Relaxed structures from a DFT study of interstitial Zr in Si (Fd-3m)

They can include metastable forms and reference structures, such as a clean host or a free molecule. Learned potentials proposed many of the starting structures, and made any amorphous part.

A periodic cell (Si256Zr, charge +1, net moment 1 μB), relaxed in r2SCAN:
257
Lattice="-10.8885 10.8885 10.8885 10.8885 -10.8885 10.8885 10.8885 10.8885 -10.8885" pbc="T T T"
Si 5.443 5.444 -5.445
Si 13.68 8.092 -5.375
Si 8.161 8.161 -5.438
Si 8.092 13.68 -5.374
Si 9.524 4.075 -4.077
Si 6.801 6.801 -4.078
Si 12.232 6.781 -4.059
Si 9.509 9.511 -4.059
Si 6.78 12.233 -4.059
Si 10.888 2.718 -2.719
Si 8.167 5.443 -2.721
Si 13.613 5.432 -2.71
Si 5.442 8.168 -2.721
Si 10.885 8.161 -2.706
Si 8.16 10.887 -2.706
Si 5.431 13.614 -2.71
Si 9.527 1.358 -1.36
Si 6.808 4.082 -1.36
Si 12.245 4.077 -1.355
Si 4.082 6.808 -1.36
Si 9.524 6.799 -1.352
Si 1.358 9.528 -1.36
Si 6.798 9.524 -1.352
Si 4.076 12.246 -1.355
Si 2.791 2.792 -0.073
Si 10.888 0 0.001
Si 8.168 2.722 0
Si 13.607 2.72 0.002
Si 10.887 5.441 0.005
Si 5.454 5.455 -0.004
Si 2.721 8.169 0
Si 8.167 8.167 0.003
Si -0.001 10.888 0.002
Si 5.44 10.888 0.004
Si 2.719 13.608 0.002
Si 17.672 1.378 1.343
Si 1.455 1.455 1.264
Si 1.378 17.672 1.343
Si 9.529 -1.361 1.361
Si 14.966 -1.36 1.362
Si 6.81 1.36 1.362
Si 12.247 1.36 1.362
Si 4.104 4.105 1.376
Si 9.527 4.081 1.364
Si 14.963 4.089 1.358
Si 1.36 6.811 1.361
Si 6.81 6.81 1.365
Si 12.246 6.806 1.362
Si -1.361 9.529 1.361
Si 4.081 9.528 1.364
Si 9.527 9.527 1.363
Si 1.36 12.247 1.362
Si 6.806 12.247 1.362
Si -1.361 14.966 1.362
Si 4.088 14.963 1.358
Si 10.888 -2.721 2.722
Zr 0.002 0.003 2.723
Si 2.815 0.001 2.725
Si 8.17 0 2.722
Si 13.606 0 2.722
Si 18.967 -0.003 2.719
Si 5.459 2.727 2.724
Si 10.888 2.72 2.722
Si 16.317 2.726 2.719
Si 0 2.815 2.724
Si 8.17 5.447 2.723
Si 13.606 5.447 2.722
Si 2.727 5.459 2.724
Si -0.001 8.17 2.722
Si 5.446 8.171 2.722
Si 10.888 8.168 2.722
Si -2.721 10.888 2.722
Si 2.72 10.888 2.722
Si 8.167 10.888 2.722
Si -0.001 13.606 2.722
Si 5.446 13.606 2.722
Si 2.726 16.318 2.719
Si -0.003 18.967 2.719
Si 9.528 -4.082 4.08
Si 6.811 -1.361 4.083
Si 12.247 -1.36 4.083
Si 17.672 -1.378 4.101
Si 4.107 1.38 4.103
Si 9.528 1.36 4.083
Si 14.965 1.361 4.083
Si 1.379 4.107 4.102
Si 6.813 4.089 4.086
Si 12.248 4.082 4.081
Si -1.361 6.811 4.083
Si 4.089 6.813 4.086
Si 9.529 6.807 4.083
Si -4.082 9.528 4.08
Si 1.359 9.529 4.082
Si 6.806 9.53 4.083
Si -1.361 12.248 4.083
Si 4.081 12.249 4.081
Si 1.36 14.966 4.083
Si -1.379 17.673 4.101
Si 1.457 -1.455 4.18
Si -1.456 1.458 4.179
Si 10.888 -5.441 5.44
Si 8.169 -2.722 5.444
Si 13.607 -2.72 5.442
Si 10.888 0 5.443
Si 16.317 -0.002 5.449
Si 8.168 2.719 5.442
Si 13.607 2.722 5.444
Si 5.445 5.445 5.443
Si 10.888 5.441 5.44
Si 0.001 5.46 5.45
Si -2.723 8.169 5.444
Si 2.719 8.168 5.442
Si 8.166 8.167 5.442
Si 0 10.888 5.443
Si 5.44 10.888 5.44
Si -2.721 13.608 5.442
Si 2.721 13.608 5.444
Si -0.003 16.318 5.449
Si 0.001 0.001 5.535
Si 5.459 0.001 5.451
Si 2.728 2.729 5.451
Si 6.807 -4.082 6.804
Si 12.245 -4.077 6.799
Si 9.527 -1.358 6.804
Si 14.963 -1.364 6.811
Si 4.104 -1.347 6.827
Si 1.379 1.38 6.829
Si 6.813 1.363 6.812
Si 12.248 1.359 6.804
Si -1.347 4.105 6.827
Si 4.087 4.088 6.811
Si 9.53 4.077 6.799
Si 14.968 4.082 6.804
Si -4.082 6.808 6.804
Si 1.363 6.813 6.812
Si 6.806 6.806 6.803
Si 12.251 6.799 6.797
Si -1.359 9.528 6.804
Si 4.076 9.531 6.799
Si 9.527 9.528 6.8
Si -4.078 12.245 6.799
Si 1.358 12.249 6.804
Si 6.798 12.252 6.797
Si 4.081 14.969 6.804
Si 8.167 -5.443 8.164
Si 13.614 -5.432 8.154
Si 5.454 -2.726 8.177
Si 10.888 -2.718 8.163
Si 2.726 0.002 8.181
Si 8.17 0 8.17
Si 13.606 0 8.169
Si 0.001 2.728 8.182
Si 5.445 2.721 8.168
Si 10.888 2.718 8.164
Si 2.721 5.446 8.168
Si 8.162 5.432 8.155
Si 13.609 5.443 8.165
Si -2.726 5.455 8.177
Si -5.443 8.167 8.164
Si 0 8.171 8.169
Si 5.431 8.163 8.154
Si 10.89 8.161 8.151
Si -2.718 10.888 8.163
Si 2.717 10.888 8.164
Si 8.16 10.89 8.151
Si -5.433 13.614 8.155
Si 5.443 13.609 8.165
Si 6.8 -6.8 9.523
Si 12.232 -6.782 9.503
Si 4.081 -4.082 9.53
Si 9.524 -4.074 9.521
Si 1.36 -1.361 9.533
Si 6.81 -1.357 9.533
Si -1.361 1.361 9.534
Si 4.089 1.363 9.536
Si 9.53 1.36 9.529
Si -4.083 4.082 9.53
Si 1.363 4.089 9.536
Si 6.806 4.08 9.529
Si 12.251 4.075 9.521
Si -6.801 6.801 9.523
Si -1.358 6.81 9.532
Si 4.08 6.806 9.529
Si 9.542 6.782 9.504
Si -4.075 9.524 9.521
Si 1.36 9.53 9.529
Si 6.781 9.543 9.504
Si -6.783 12.233 9.503
Si 4.074 12.252 9.521
Si 8.093 8.094 10.818
Si 10.884 10.884 10.796
Si 8.16 -8.159 10.882
Si 5.442 -5.443 10.889
Si 10.886 -5.428 10.882
Si 2.721 -2.722 10.891
Si 8.167 -2.719 10.89
Si -0.001 0 10.893
Si 5.447 0 10.893
Si -2.723 2.722 10.892
Si 2.719 2.72 10.891
Si 8.166 2.719 10.889
Si -5.444 5.443 10.889
Si 0 5.447 10.893
Si 5.432 5.432 10.885
Si 10.89 5.429 10.883
Si -8.16 8.161 10.883
Si -2.72 8.168 10.89
Si 2.719 8.167 10.889
Si -5.429 10.886 10.883
Si 5.429 10.891 10.883
Si 9.431 9.431 12.149
Si 9.51 -6.782 12.231
Si 6.798 -4.075 12.246
Si 4.081 -1.359 12.25
Si -4.075 6.799 12.246
Si -6.783 9.51 12.232
Si 1.36 1.36 12.252
Si 6.806 1.36 12.252
Si -1.359 4.082 12.25
Si 4.077 4.077 12.253
Si 1.36 6.807 12.252
Si 6.781 6.781 12.266
Si 8.161 -5.429 13.608
Si 5.441 -2.718 13.61
Si 2.72 0 13.611
Si -0.001 2.721 13.611
Si 5.441 2.718 13.611
Si -2.718 5.441 13.61
Si 2.718 5.442 13.611
Si 8.161 5.43 13.613
Si -5.429 8.161 13.608
Si 5.429 8.162 13.613
Si 6.781 -6.782 14.955
Si 4.076 -4.077 14.968
Si 1.36 -1.36 14.97
Si -1.361 1.36 14.97
Si 4.081 1.359 14.971
Si -4.078 4.077 14.967
Si 1.358 4.082 14.971
Si 6.799 4.075 14.975
Si -6.782 6.781 14.955
Si 4.075 6.8 14.975
Si 5.432 -5.432 16.336
Si 2.719 -2.72 16.33
Si -0.001 0 16.328
Si 5.447 0 16.328
Si -2.721 2.719 16.33
Si 2.722 2.722 16.33
Si -5.433 5.432 16.336
Si 4.089 -1.364 17.685
Si 1.36 1.361 17.688
Si -1.365 4.089 17.685
Si 4.082 4.082 17.691
Si 2.727 -0.003 19.039
Si -0.003 2.727 19.039
Si 1.379 -1.379 20.393
Si -1.38 1.38 20.393

A periodic cell (Si256Zr, charge +1, net moment 3 μB), relaxed in HSE06:
257
Lattice="-10.8781 10.8781 10.8781 10.8781 -10.8781 10.8781 10.8781 10.8781 -10.8781" pbc="T T T"
Si 8.153 8.153 -5.434
Si 6.794 6.794 -4.075
Si 12.222 6.775 -4.056
Si 9.5 9.501 -4.057
Si 6.775 12.222 -4.056
Si 10.878 2.715 -2.717
Si 8.159 5.438 -2.718
Si 13.6 5.427 -2.708
Si 5.437 8.159 -2.718
Si 10.876 8.154 -2.705
Si 2.715 10.878 -2.717
Si 8.153 10.876 -2.705
Si 5.427 13.601 -2.708
Si 9.519 1.357 -1.359
Si 6.801 4.078 -1.359
Si 12.234 4.073 -1.354
Si 4.078 6.801 -1.359
Si 9.515 6.793 -1.352
Si 1.357 9.519 -1.359
Si 6.792 9.516 -1.352
Si 4.073 12.234 -1.354
Si 2.792 2.792 -0.073
Si 10.878 0 0.001
Si 8.161 2.719 0
Si 13.595 2.717 0.002
Si 10.878 5.436 0.004
Si 5.451 5.451 -0.003
Si 2.719 8.161 0
Si 8.161 8.161 0.002
Si 0 10.878 0.001
Si 5.436 10.878 0.004
Si 2.717 13.595 0.002
Si 17.655 1.377 1.342
Si 1.457 1.457 1.263
Si 1.377 17.655 1.342
Si 9.52 -1.359 1.36
Si 14.952 -1.36 1.36
Si 6.804 1.359 1.36
Si 12.236 1.359 1.36
Si 4.103 4.103 1.375
Si 9.519 4.078 1.362
Si 14.949 4.085 1.357
Si 1.359 6.804 1.36
Si 6.805 6.805 1.363
Si 12.235 6.8 1.36
Si -1.359 9.52 1.36
Si 4.078 9.519 1.362
Si 9.519 9.519 1.361
Si 1.359 12.236 1.36
Si 6.8 12.235 1.36
Si 4.085 14.949 1.357
Si -1.36 14.952 1.36
Si 10.878 -2.718 2.719
Zr 0 0 2.719
Si 2.806 0 2.719
Si 8.162 0 2.719
Si 13.594 0 2.719
Si 18.95 0 2.719
Si 5.453 2.724 2.721
Si 10.878 2.718 2.719
Si 16.302 2.724 2.717
Si 0 2.806 2.719
Si 8.163 5.442 2.72
Si 13.593 5.442 2.719
Si 2.724 5.454 2.721
Si 0 8.162 2.719
Si 5.442 8.163 2.72
Si 10.878 8.16 2.719
Si -2.718 10.878 2.719
Si 2.718 10.878 2.719
Si 8.16 10.878 2.719
Si 0 13.594 2.719
Si 5.442 13.593 2.719
Si 2.724 16.302 2.717
Si 0 18.95 2.719
Si 9.518 -4.078 4.077
Si 6.804 -1.36 4.079
Si 12.236 -1.359 4.078
Si 17.655 -1.378 4.097
Si 4.101 1.377 4.097
Si 9.52 1.359 4.078
Si 14.952 1.359 4.079
Si 1.377 4.101 4.097
Si 6.807 4.085 4.082
Si 12.237 4.078 4.076
Si -1.36 6.804 4.079
Si 4.085 6.807 4.082
Si 9.521 6.8 4.079
Si -4.078 9.519 4.076
Si 1.359 9.52 4.078
Si 6.8 9.521 4.079
Si -1.359 12.236 4.078
Si 4.078 12.237 4.077
Si 1.359 14.952 4.079
Si -1.378 17.655 4.097
Si 1.457 -1.457 4.176
Si -1.457 1.457 4.176
Si 10.878 -5.436 5.434
Si 8.161 -2.72 5.439
Si 13.595 -2.717 5.437
Si 5.454 0.002 5.444
Si 10.878 0 5.437
Si 16.302 -0.002 5.444
Si 2.725 2.725 5.444
Si 8.161 2.717 5.437
Si 13.595 2.719 5.439
Si 5.44 5.44 5.438
Si 10.878 5.436 5.434
Si 0.002 5.454 5.444
Si -2.72 8.161 5.439
Si 2.717 8.161 5.437
Si 8.158 8.159 5.436
Si -5.436 10.878 5.434
Si 0 10.878 5.437
Si 5.436 10.878 5.434
Si -2.717 13.595 5.437
Si 2.719 13.595 5.439
Si -0.002 16.302 5.444
Si 2.792 -2.793 5.512
Si 0 0 5.526
Si -2.793 2.792 5.512
Si 6.801 -4.078 6.797
Si 12.234 -4.073 6.792
Si 9.519 -1.357 6.797
Si 14.949 -1.363 6.805
Si 4.103 -1.345 6.822
Si 1.377 1.377 6.821
Si 6.807 1.362 6.805
Si 12.237 1.357 6.797
Si -1.345 4.103 6.822
Si 4.083 4.084 6.803
Si 9.522 4.073 6.792
Si 14.955 4.078 6.797
Si -4.078 6.801 6.797
Si 1.362 6.807 6.805
Si 6.8 6.8 6.796
Si 12.24 6.793 6.791
Si -1.357 9.519 6.797
Si 4.073 9.522 6.792
Si 9.518 9.519 6.793
Si -4.073 12.234 6.792
Si 1.357 12.237 6.797
Si 6.792 12.241 6.791
Si -1.363 14.949 6.805
Si 4.078 14.955 6.797
Si 13.6 -5.427 8.146
Si 8.155 5.427 8.146
Si 5.427 8.156 8.146
Si 10.88 8.154 8.144
Si 8.153 10.88 8.144
Si -5.427 13.601 8.146
Si 8.159 -5.438 8.157
Si 5.451 -2.723 8.171
Si 10.878 -2.715 8.155
Si 2.724 0.002 8.173
Si 8.163 0 8.161
Si 0.002 2.724 8.173
Si 5.44 2.719 8.16
Si 10.878 2.715 8.155
Si 2.718 5.44 8.16
Si 13.597 5.438 8.157
Si -2.723 5.451 8.171
Si -5.438 8.159 8.157
Si 0 8.163 8.161
Si -2.715 10.878 8.155
Si 2.715 10.878 8.155
Si 5.437 13.597 8.157
Si 6.794 -6.795 9.514
Si 12.222 -6.775 9.494
Si 4.078 -4.078 9.521
Si 9.515 -4.071 9.512
Si 1.359 -1.36 9.524
Si 6.805 -1.356 9.524
Si -1.36 1.359 9.524
Si 4.085 1.362 9.526
Si 9.521 1.359 9.52
Si -4.078 4.078 9.521
Si 1.362 4.085 9.526
Si 6.8 4.077 9.519
Si 12.24 4.071 9.512
Si -6.795 6.794 9.514
Si -1.356 6.805 9.524
Si 4.076 6.8 9.519
Si 9.533 6.775 9.494
Si -4.071 9.516 9.512
Si 1.359 9.521 9.52
Si 6.775 9.534 9.494
Si -6.775 12.222 9.494
Si 4.071 12.241 9.512
Si 8.085 8.085 10.805
Si 8.153 -8.153 10.873
Si 5.437 -5.438 10.879
Si 10.876 -5.424 10.873
Si 2.719 -2.72 10.881
Si 8.161 -2.717 10.88
Si 0 0 10.882
Si 5.442 0 10.882
Si -2.72 2.719 10.881
Si 2.717 2.717 10.881
Si 8.158 2.717 10.878
Si -5.438 5.438 10.879
Si 0 5.442 10.882
Si 5.427 5.427 10.875
Si 10.88 5.424 10.873
Si -8.154 8.153 10.873
Si -2.717 8.161 10.88
Si 2.716 8.159 10.878
Si -5.425 10.876 10.873
Si 5.424 10.88 10.873
Si 9.421 9.421 12.141
Si 9.5 -6.777 12.22
Si 6.792 -4.071 12.235
Si 4.078 -1.357 12.238
Si 1.359 1.359 12.239
Si 6.8 1.359 12.24
Si -1.357 4.078 12.238
Si 4.073 4.073 12.241
Si -4.071 6.793 12.235
Si 1.359 6.8 12.24
Si -6.777 9.501 12.22
Si 6.775 6.775 12.253
Si 8.153 -5.424 13.595
Si 5.436 -2.715 13.597
Si 2.718 0 13.597
Si 0 2.718 13.597
Si 5.436 2.715 13.598
Si -2.715 5.436 13.597
Si 2.715 5.436 13.598
Si 8.153 5.424 13.6
Si -5.425 8.154 13.595
Si 5.424 8.154 13.6
Si 6.775 -6.775 14.942
Si -6.775 6.775 14.942
Si 4.073 -4.073 14.953
Si 1.359 -1.359 14.955
Si -1.359 1.359 14.955
Si 4.078 1.357 14.957
Si -4.073 4.073 14.953
Si 1.357 4.078 14.957
Si 6.792 4.071 14.96
Si 4.071 6.793 14.96
Si 5.427 -5.427 16.32
Si 2.717 -2.717 16.314
Si 0 0 16.313
Si -2.717 2.717 16.314
Si 2.719 2.719 16.314
Si -5.427 5.427 16.32
Si 5.437 5.438 16.316
Si 4.085 -1.363 17.669
Si 1.359 1.359 17.671
Si -1.363 4.085 17.669
Si 4.078 4.078 17.674
Si 2.724 -0.002 19.022
Si -0.002 2.724 19.022
Si 1.377 -1.377 20.374
Si -1.378 1.377 20.374
Si 0 0 21.669

A periodic cell (Si256Zr), relaxed in r2SCAN:
257
Lattice="-10.8885 10.8885 10.8885 10.8885 -10.8885 10.8885 10.8885 10.8885 -10.8885" pbc="T T T"
Si 8.307 10.876 -8.175
Si 6.922 9.41 -6.804
Si 8.212 8.12 -5.383
Si 6.786 6.787 -4.064
Si 12.25 6.807 -4.086
Si 9.544 9.546 -4.065
Si 6.804 12.263 -4.084
Si 4.094 15.007 -4.048
Si 5.444 2.716 -2.717
Si 10.888 2.723 -2.723
Si 2.721 5.443 -2.722
Si 8.166 5.436 -2.715
Si 13.609 5.445 -2.724
Si 5.437 8.171 -2.718
Si 10.896 8.166 -2.715
Si 2.718 10.885 -2.713
Si 8.16 10.896 -2.719
Si 5.446 13.615 -2.713
Si 2.719 16.355 -2.701
Si 4.084 1.357 -1.359
Si 9.526 1.366 -1.36
Si 1.361 4.081 -1.36
Si 6.802 4.079 -1.357
Si 12.249 4.084 -1.363
Si 4.078 6.806 -1.36
Si 9.526 6.806 -1.361
Si 14.967 6.807 -1.36
Si 6.803 9.529 -1.361
Si 4.084 12.249 -1.361
Si 1.363 14.969 -1.357
Si 5.445 -0.001 0.002
Si 10.885 0.007 0.005
Si 2.723 2.72 0
Si 8.165 2.723 0.003
Si 13.612 2.721 -0.007
Si 5.441 5.446 -0.001
Si 10.887 5.445 -0.002
Si 16.325 5.449 0.004
Si 0.007 5.451 0
Si 2.72 8.168 0.002
Si 8.165 8.168 -0.002
Si -0.004 10.886 0.003
Si 5.443 10.889 0.001
Si 2.725 13.608 0
Si 0.004 16.328 0.001
Si 17.805 1.365 1.248
Si -1.323 20.384 1.33
Si 4.085 -1.356 1.366
Si 9.527 -1.359 1.363
Si 1.363 1.359 1.36
Si 6.805 1.36 1.361
Si 12.249 1.375 1.361
Si -1.345 4.101 1.38
Si 4.083 4.083 1.36
Si 9.523 4.09 1.36
Si 14.958 4.085 1.36
Si 1.364 6.809 1.364
Si 6.802 6.807 1.359
Si 12.242 6.81 1.36
Si -1.363 9.525 1.363
Si 4.084 9.527 1.361
Si 9.525 9.53 1.359
Si 1.365 12.243 1.36
Si 6.805 12.248 1.361
Si -1.35 14.957 1.359
Si 4.089 14.967 1.36
Si 1.375 17.682 1.359
Si 5.445 -2.72 2.721
Si 10.884 -2.717 2.729
Si 2.724 0.003 2.725
Si 8.165 0 2.723
Zr 16.324 0.009 2.732
Si 0.016 2.729 2.727
Si 5.444 2.72 2.719
Si 10.879 2.726 2.719
Si -2.727 5.449 2.729
Si 2.727 5.449 2.722
Si 8.162 5.448 2.719
Si 13.606 5.454 2.719
Si -0.002 8.165 2.724
Si 5.444 8.168 2.721
Si 10.884 8.171 2.719
Si 2.724 10.886 2.722
Si 8.164 10.888 2.721
Si 0.007 13.601 2.72
Si 5.447 13.608 2.722
Si -2.709 16.315 2.715
Si 2.731 16.326 2.72
Si 0.017 19.041 2.715
Si 13.58 0.052 2.772
Si 16.28 2.759 2.773
Si 4.084 -4.081 4.079
Si 9.526 -4.082 4.088
Si 1.363 -1.362 4.081
Si 6.805 -1.361 4.082
Si 12.25 -1.36 4.094
Si -1.33 1.377 4.099
Si 4.084 1.363 4.085
Si 9.527 1.36 4.082
Si -4.084 4.085 4.096
Si 1.371 4.092 4.086
Si 6.806 4.079 4.076
Si 12.213 4.119 4.072
Si -1.362 6.807 4.088
Si 4.087 6.808 4.082
Si 9.513 6.819 4.079
Si -4.083 9.527 4.082
Si 1.361 9.527 4.083
Si 6.8 9.533 4.081
Si -1.364 12.248 4.079
Si 9.525 12.246 4.082
Si 4.081 12.252 4.082
Si -4.083 14.969 4.081
Si 1.362 14.97 4.078
Si -1.352 17.683 4.071
Si 14.824 1.514 4.229
Si 5.444 -5.44 5.438
Si 10.888 -5.446 5.445
Si 2.723 -2.722 5.442
Si 8.164 -2.72 5.446
Si 13.613 -2.728 5.442
Si 5.444 -0.003 5.442
Si 10.879 -0.003 5.447
Si -2.717 2.721 5.442
Si 2.725 2.725 5.447
Si 8.165 2.719 5.441
Si 0.001 5.445 5.445
Si 5.446 5.437 5.435
Si -5.442 5.454 5.448
Si 10.866 5.466 5.447
Si -2.725 8.168 5.446
Si 2.724 8.167 5.443
Si 8.158 8.173 5.441
Si -5.442 10.888 5.442
Si -0.005 10.888 5.438
Si 5.441 10.892 5.442
Si -2.723 13.609 5.442
Si 2.719 13.613 5.44
Si 8.166 13.609 5.443
Si 0.003 16.329 5.443
Si 0.015 0.005 5.451
Si 16.281 0.051 5.475
Si -5.449 16.316 5.451
Si 13.503 2.827 5.551
Si 6.802 -4.079 6.802
Si 12.25 -4.084 6.804
Si 4.083 -1.362 6.805
Si 9.523 -1.363 6.811
Si 14.96 -1.361 6.805
Si 12.212 1.348 6.842
Si 1.371 1.363 6.814
Si 6.806 1.355 6.8
Si -1.36 4.083 6.805
Si 4.088 4.082 6.804
Si 9.523 4.081 6.803
Si -4.083 6.81 6.812
Si 1.363 6.807 6.804
Si 6.806 6.794 6.791
Si 12.251 6.809 6.803
Si -6.799 9.527 6.801
Si -1.366 9.53 6.802
Si 4.085 9.527 6.803
Si 9.538 9.525 6.791
Si -4.083 12.249 6.805
Si 6.806 12.248 6.803
Si 1.352 12.252 6.795
Si -6.808 14.961 6.814
Si -1.363 14.97 6.803
Si 4.08 14.98 6.794
Si 5.45 8.153 8.149
Si 8.179 10.882 8.149
Si 5.439 13.618 8.15
Si 8.166 -5.438 8.159
Si 5.442 -2.723 8.167
Si 10.888 -2.725 8.167
Si 2.727 0 8.171
Si 8.162 -0.003 8.17
Si 0.001 2.723 8.166
Si 5.446 2.713 8.159
Si 10.866 2.725 8.188
Si -2.72 5.445 8.167
Si 2.723 5.441 8.163
Si 8.165 5.439 8.161
Si -5.442 8.171 8.17
Si -0.007 8.166 8.159
Si 10.893 8.168 8.162
Si -8.158 10.886 8.16
Si -2.721 10.891 8.168
Si 2.715 10.893 8.15
Si 6.786 -6.787 9.51
Si 9.526 -4.083 9.528
Si 1.364 -1.358 9.531
Si 6.802 -1.363 9.529
Si 12.243 -1.363 9.531
Si -1.363 1.366 9.528
Si 4.087 1.36 9.529
Si 9.513 1.357 9.541
Si -4.082 4.09 9.531
Si 1.363 4.082 9.528
Si 6.807 4.069 9.516
Si -6.801 6.819 9.541
Si -1.361 6.806 9.528
Si 4.095 6.796 9.518
Si 9.537 6.795 9.517
Si -9.514 9.525 9.516
Si -4.082 9.53 9.529
Si 1.343 9.546 9.51
Si 6.836 9.496 9.489
Si 9.537 12.236 9.517
Si 4.067 12.266 9.496
Si 5.452 10.876 10.746
Si 8.211 -8.108 10.843
Si 2.662 8.121 10.844
Si 2.72 -2.721 10.891
Si 8.165 -2.723 10.889
Si -0.002 0.002 10.887
Si 5.445 -0.001 10.89
Si -2.726 2.723 10.89
Si 2.723 2.721 10.889
Si 8.159 2.718 10.896
Si -5.442 5.448 10.892
Si -0.007 5.436 10.888
Si 5.451 5.427 10.875
Si 8.182 8.15 10.872
Si -8.163 8.173 10.896
Si -2.721 8.168 10.889
Si -10.872 10.881 10.876
Si 4.083 9.413 12.133
Si 4.084 -1.361 12.249
Si 1.36 1.361 12.249
Si 4.085 4.081 12.249
Si 6.836 6.766 12.219
Si 6.803 -4.082 12.251
Si 6.8 1.359 12.255
Si -1.366 4.079 12.252
Si -4.081 6.807 12.252
Si 1.342 6.787 12.268
Si 5.443 -2.721 13.611
Si 2.724 0 13.607
Si 8.164 -0.001 13.61
Si -0.005 2.716 13.61
Si 5.441 2.719 13.614
Si -2.721 5.446 13.613
Si 2.715 5.428 13.615
Si 5.455 8.025 13.6
Si 4.084 -4.083 14.971
Si 1.365 -1.362 14.965
Si 4.08 1.36 14.974
Si -4.083 4.083 14.971
Si 1.352 4.072 14.974
Si 4.067 6.774 14.987
Si 2.724 -2.721 16.33
Si 0.006 -0.002 16.324
Si 2.719 2.718 16.335
Si 1.362 1.356 17.692
Si -1.363 4.081 17.693
Si 0.003 2.721 19.051
